Relaxed structures from a DFT study of these cases:
- trichloro(cyclopentadienyl)hafnium adsorbed on amorphous Ta2O5 with 4.7 OH per nm²
- the reaction HfCpCl3 → Hf(C5H5)Cl2* + Cl* (HfCpCl3 = trichloro(cyclopentadienyl)hafnium) on amorphous Ta2O5 with 4.7 OH per nm²
- the reaction O-H* + HfCpCl3 → O-Hf(C5H5)Cl2* + HCl (HfCpCl3 = trichloro(cyclopentadienyl)hafnium) on amorphous Ta2O5 with 4.7 OH per nm²
- the reaction O-H* + HfCpCl3 → O-HfCl3* + CpH (HfCpCl3 = trichloro(cyclopentadienyl)hafnium) on amorphous Ta2O5 with 4.7 OH per nm²

They can include metastable forms and reference structures, such as a clean host or a free molecule. Learned potentials proposed many of the starting structures, and made any amorphous part.

A slab (Cl3H11HfO66Ta24), relaxed in r2SCAN+rVV10 with the first 49 atoms held:
105
Lattice="11.1278 0 0 -0.443 11.4116 0 0 0 32.5" pbc="T T F"
H 3.724 9.519 6
H 2.882 7.387 6.176
O 2.842 9.295 6.318
O 2.924 6.495 6.567
H 0.595 9.244 6.573
H 1.854 0.684 7.546
O 0.745 9.534 7.479
H 6.773 5.905 7.679
O 9.882 7.999 7.74
O 7.698 6.181 7.752
O 4.599 10.291 7.785
O 2.536 0.328 8.125
O 4.84 5.154 8.054
Ta 2.679 9.712 8.248
Ta 3.183 6.081 8.387
O 7.596 0.341 8.471
O 9.711 10.951 8.577
H 5.228 4.593 8.747
O 1.61 5.16 8.701
O 10.525 2.332 8.774
O 10.202 5.142 8.752
Ta 9.133 6.652 8.841
O 3.209 7.957 8.753
Ta 5.841 0.005 9.033
O 1.934 2.64 8.963
Ta 10.502 9.309 9.037
O 4.866 1.625 9.154
Ta 9.224 1.087 9.33
Ta 0.371 3.85 9.551
O 7.918 2.576 9.663
O 1.227 9.525 9.707
Ta 3.028 1.444 9.814
O 8.508 8.423 9.819
O 3.427 10.754 9.916
O -0.254 7.551 10.129
O 3.652 5.793 10.381
O 8.093 5.995 10.474
O 5.946 4.169 10.618
O 5.814 10.594 10.649
Ta 7.89 4.029 10.814
O 9.86 3.814 10.904
O 9.649 0.663 11.041
O 5.704 8.032 10.97
O 10.435 9.963 11.014
O 1.763 1.004 11.234
O 3.557 2.826 11.165
O 1.224 3.877 11.188
Ta 7.494 7.897 11.373
O 2.809 8.551 11.393
Ta 4.335 4.598 11.533
Ta 0.804 8.448 11.564
Ta 4.369 9.523 11.564
Ta -0.237 11.408 12.24
O 7.656 9.399 12.482
O 3.799 11.195 12.503
O -0.075 2.024 12.593
O 7.978 3.557 12.592
O 1.279 6.843 12.568
Ta 1.926 2.693 12.716
O 1.002 9.988 12.711
O 5.402 5.494 12.844
O 10.232 8.071 12.758
Ta 9.987 3.585 13.049
O 2.956 4.632 12.994
O 7.727 6.819 13.013
O 10.003 5.427 13.073
O 4.842 8.958 13.281
O 3.55 2.296 13.666
O 9.684 11.01 13.662
O 1.635 0.857 13.753
O 0.793 3.913 13.822
Ta 1.79 5.765 14.048
Ta 3.51 0.375 14.074
Ta 9.578 7.049 14.122
O 7.328 0.247 14.182
Ta 8.093 10.209 14.184
Ta 6.531 5.838 14.301
O 3.008 7.189 14.582
O 9.321 3.192 14.783
O 2.994 10.053 14.943
O 8.644 8.515 14.965
O 0.083 6.617 15.11
Ta 4.17 8.556 15.078
O 6.348 4.136 15.181
O 8.336 5.671 15.176
O 5.628 7.064 15.244
O 4.924 0.805 15.361
O 6.064 9.635 15.436
O 2.001 5.191 15.877
Ta 6.63 0.4 16.024
Ta 7.986 3.788 16.049
H 6.411 9.118 16.177
O 8.17 10.936 16.152
O 7.383 2.055 16.555
H 8.49 10.397 16.883
Hf 0.575 5.855 17.007
O 4.188 8.635 17.017
Cl 10.75 3.733 17.475
H 3.7 8.025 17.589
O 7.844 4.634 17.705
O 5.68 11.044 17.67
Cl 9.772 7.17 17.783
H 5.153 10.236 17.798
H 8.378 5.364 18.06
Cl 2.019 6.766 18.639

A slab (H12O66Ta24), relaxed in r2SCAN+rVV10 with the first 49 atoms held:
102
Lattice="11.1278 0 0 -0.443 11.4116 0 0 0 32.5" pbc="T T F"
H 3.724 9.519 6
H 2.882 7.387 6.176
O 2.842 9.295 6.318
O 2.924 6.495 6.567
H 0.595 9.244 6.573
H 1.854 0.684 7.546
O 0.745 9.534 7.479
H 6.773 5.905 7.679
O 9.882 7.999 7.74
O 7.698 6.181 7.752
O 4.599 10.292 7.785
O 2.536 0.328 8.125
O 4.84 5.154 8.054
Ta 2.679 9.712 8.248
Ta 3.183 6.081 8.387
O 7.596 0.341 8.471
O 9.711 10.951 8.577
H 5.228 4.592 8.747
O 1.61 5.16 8.701
O 10.525 2.332 8.774
O 10.202 5.142 8.752
Ta 9.133 6.652 8.841
O 3.209 7.957 8.753
Ta 5.841 0.005 9.033
O 1.934 2.64 8.963
Ta 10.502 9.309 9.037
O 4.866 1.625 9.154
Ta 9.224 1.087 9.33
Ta 0.372 3.85 9.551
O 7.918 2.576 9.663
O 1.227 9.526 9.707
Ta 3.028 1.444 9.814
O 8.508 8.423 9.819
O 3.427 10.754 9.916
O -0.254 7.551 10.128
O 3.652 5.792 10.381
O 8.093 5.994 10.474
O 5.946 4.169 10.618
O 5.814 10.594 10.649
Ta 7.89 4.029 10.814
O 9.86 3.814 10.904
O 9.649 0.663 11.041
O 5.704 8.032 10.97
O 10.435 9.963 11.014
O 1.763 1.004 11.234
O 3.557 2.826 11.165
O 1.224 3.877 11.188
Ta 7.494 7.897 11.373
O 2.809 8.551 11.393
Ta 4.323 4.61 11.551
Ta 0.817 8.41 11.55
Ta 4.372 9.529 11.607
Ta -0.198 11.397 12.213
O 1.24 6.731 12.386
O 7.718 9.398 12.474
O 3.772 11.23 12.502
O -0.053 2.023 12.559
O 7.999 3.504 12.582
Ta 1.938 2.724 12.715
O 1.006 9.981 12.712
O 10.246 8.092 12.753
O 2.91 4.62 12.94
O 5.378 5.506 12.888
Ta 10.034 3.584 12.972
O 9.942 5.43 12.988
O 7.708 6.83 13.007
O 4.841 9.046 13.353
O 3.547 2.329 13.71
O 9.717 11.096 13.695
O 1.632 0.88 13.755
O 0.766 3.928 13.813
Ta 1.736 5.839 14.036
Ta 3.484 0.4 14.078
Ta 9.66 6.997 14.094
Ta 8.221 10.142 14.175
O 6.714 11.294 14.242
Ta 6.487 5.961 14.323
O 2.929 7.306 14.257
O 9.373 3.17 14.744
O 0.154 6.587 14.958
O 8.68 8.473 14.975
O 2.884 10.118 15.005
Ta 3.993 8.575 15.125
O 8.33 5.682 15.171
O 5.618 7.254 15.215
O 6.272 4.306 15.287
O 4.841 0.838 15.444
O 2.516 5.133 15.682
H 3.129 4.397 15.765
Ta 8.009 3.764 15.881
Ta 6.53 0.327 16.044
O 5.366 9.77 16.208
O 8.039 10.763 16.158
O 7.35 2.038 16.29
O 3.465 7.886 16.831
H 3.159 6.971 16.908
H 8.332 10.226 16.898
H 5.469 9.441 17.11
O 8.565 4.233 17.622
H 9.04 5.031 17.865
O 6.454 0.075 17.972
H 6.873 0.707 18.56

A slab (C5Cl3H17HfO66Ta24), relaxed in r2SCAN+rVV10 with the first 49 atoms held:
116
Lattice="11.1278 0 0 -0.443 11.4116 0 0 0 32.5" pbc="T T F"
H 3.724 9.519 6
H 2.882 7.387 6.176
O 2.842 9.295 6.318
O 2.924 6.495 6.567
H 0.595 9.244 6.573
H 1.854 0.684 7.546
O 0.745 9.534 7.479
H 6.773 5.905 7.679
O 9.882 7.999 7.74
O 7.698 6.181 7.752
O 4.599 10.291 7.785
O 2.536 0.328 8.125
O 4.84 5.154 8.054
Ta 2.679 9.712 8.248
Ta 3.183 6.081 8.387
O 7.596 0.341 8.471
O 9.711 10.951 8.577
H 5.228 4.593 8.747
O 1.61 5.16 8.701
O 10.525 2.332 8.774
O 10.202 5.142 8.752
Ta 9.133 6.652 8.841
O 3.209 7.957 8.753
Ta 5.841 0.005 9.033
O 1.934 2.64 8.963
Ta 10.502 9.309 9.037
O 4.866 1.625 9.154
Ta 9.224 1.087 9.33
Ta 0.371 3.85 9.551
O 7.918 2.576 9.663
O 1.227 9.525 9.707
Ta 3.028 1.444 9.814
O 8.508 8.423 9.819
O 3.427 10.754 9.916
O -0.254 7.551 10.129
O 3.652 5.793 10.381
O 8.093 5.995 10.474
O 5.946 4.169 10.618
O 5.814 10.594 10.649
Ta 7.89 4.029 10.814
O 9.86 3.814 10.904
O 9.649 0.663 11.041
O 5.704 8.032 10.97
O 10.435 9.963 11.014
O 1.763 1.004 11.234
O 3.557 2.826 11.165
O 1.224 3.877 11.188
Ta 7.494 7.897 11.373
O 2.809 8.551 11.393
Ta 4.326 4.607 11.547
Ta 0.815 8.474 11.534
Ta 4.381 9.499 11.603
Ta 0.218 0.011 12.228
O 1.337 6.794 12.452
O 7.666 9.394 12.491
O 3.8 11.177 12.532
O -0.052 2.037 12.575
O 8.007 3.544 12.601
Ta 1.954 2.709 12.717
O 10.299 8.069 12.741
O 1.026 10.012 12.692
O 5.4 5.503 12.852
Ta 10.022 3.603 13.005
O 2.934 4.612 12.969
O 10.01 5.433 12.994
O 7.746 6.825 12.994
O 4.764 8.891 13.313
O 3.563 2.269 13.672
O 9.71 11.028 13.671
O 1.621 0.868 13.773
O 0.808 3.919 13.853
Ta 1.714 5.855 13.988
Ta 3.48 0.347 14.088
Ta 9.652 7.036 14.116
O 7.334 0.205 14.166
Ta 8.143 10.198 14.188
Ta 6.529 5.893 14.297
O 2.961 7.074 14.697
O 9.422 3.195 14.799
O 0.159 6.583 14.951
O 8.71 8.511 14.962
O 2.953 10.032 15.004
O 8.361 5.696 15.148
O 5.625 7.107 15.243
Ta 4.119 8.541 15.19
O 6.343 4.251 15.256
O 4.855 0.785 15.411
O 5.907 9.667 15.526
O 2.296 4.756 15.813
Ta 6.602 0.407 15.98
Ta 8.062 3.808 15.951
H 1.778 3.975 16.034
O 8.129 10.875 16.148
H 6.299 9.177 16.287
O 7.362 2.09 16.366
H 2.539 5.216 16.664
H 8.329 10.26 16.865
O 4.075 8.373 17.061
O 8.645 4.326 17.645
O 5.886 11.25 17.764
Cl 7.007 8.326 18.053
H 6.157 10.408 18.161
H 8.099 4.81 18.289
Cl 2.709 6.004 18.435
Hf 4.684 7.489 18.732
Cl 5.923 5.393 18.98
H 3.89 10.463 19.328
H 2.034 8.602 19.892
C 4.033 9.579 19.93
C 3.059 8.602 20.229
C 5.254 9.162 20.513
H 6.195 9.683 20.456
C 3.676 7.586 21.003
C 5.033 7.933 21.178
H 3.201 6.682 21.351
H 5.778 7.345 21.691

A slab (H12O66Ta24), relaxed in r2SCAN+rVV10 with the first 49 atoms held:
102
Lattice="11.1278 0 0 -0.443 11.4116 0 0 0 32.5" pbc="T T F"
H 3.724 9.519 6
H 2.882 7.387 6.176
O 2.842 9.295 6.318
O 2.924 6.495 6.567
H 0.595 9.244 6.573
H 1.854 0.684 7.546
O 0.745 9.534 7.479
H 6.773 5.905 7.679
O 9.882 7.999 7.74
O 7.698 6.181 7.752
O 4.599 10.291 7.785
O 2.536 0.328 8.125
O 4.84 5.154 8.054
Ta 2.679 9.712 8.248
Ta 3.183 6.081 8.387
O 7.596 0.341 8.471
O 9.711 10.951 8.577
H 5.228 4.593 8.747
O 1.61 5.16 8.701
O 10.525 2.332 8.774
O 10.202 5.142 8.752
Ta 9.133 6.652 8.841
O 3.209 7.957 8.753
Ta 5.841 0.005 9.033
O 1.934 2.64 8.963
Ta 10.502 9.309 9.037
O 4.866 1.625 9.154
Ta 9.224 1.087 9.33
Ta 0.371 3.85 9.551
O 7.918 2.576 9.663
O 1.227 9.525 9.707
Ta 3.028 1.444 9.814
O 8.508 8.423 9.819
O 3.427 10.754 9.916
O -0.254 7.551 10.129
O 3.652 5.793 10.381
O 8.093 5.995 10.474
O 5.946 4.169 10.618
O 5.814 10.594 10.649
Ta 7.89 4.029 10.814
O 9.86 3.814 10.904
O 9.649 0.663 11.041
O 5.704 8.032 10.97
O 10.435 9.963 11.014
O 1.763 1.004 11.234
O 3.557 2.826 11.165
O 1.224 3.877 11.188
Ta 7.494 7.897 11.373
O 2.809 8.551 11.393
Ta 4.322 4.603 11.546
Ta 0.83 8.492 11.528
Ta 4.386 9.51 11.607
Ta 0.208 0.011 12.239
O 1.351 6.816 12.484
O 7.682 9.388 12.496
O 3.797 11.221 12.482
O -0.052 2.036 12.575
O 8.011 3.56 12.601
Ta 1.961 2.699 12.729
O 1.028 10.016 12.689
O 10.313 8.071 12.76
O 5.41 5.489 12.854
Ta 10.035 3.604 12.983
O 2.938 4.627 12.983
O 10.019 5.435 12.998
O 7.754 6.823 13.011
O 4.804 8.942 13.29
O 3.541 2.285 13.7
O 9.701 11.002 13.667
O 1.619 0.863 13.758
O 0.807 3.921 13.87
Ta 1.72 5.864 13.995
Ta 3.486 0.316 14.064
Ta 9.658 7.036 14.117
O 7.373 0.242 14.173
Ta 8.119 10.18 14.2
Ta 6.546 5.863 14.293
O 9.392 3.117 14.757
O 2.95 7.027 14.803
O 2.938 10.024 14.91
O 0.149 6.562 14.977
O 8.733 8.503 15.005
O 6.355 4.19 15.222
O 8.369 5.652 15.176
Ta 4.145 8.527 15.231
O 4.919 0.76 15.336
O 5.642 7.066 15.256
O 6.117 9.625 15.382
Ta 8.062 3.724 15.92
O 2.267 4.745 15.919
Ta 6.625 0.375 15.99
H 1.685 4.047 16.238
H 6.425 9.131 16.155
O 8.191 10.949 16.163
O 7.361 2.058 16.511
H 2.589 5.264 16.664
H 8.478 10.406 16.903
O 4.204 8.706 16.985
O 8.713 4.308 17.598
O 5.673 10.981 17.621
H 5.114 10.171 17.674
H 8.875 5.222 17.841
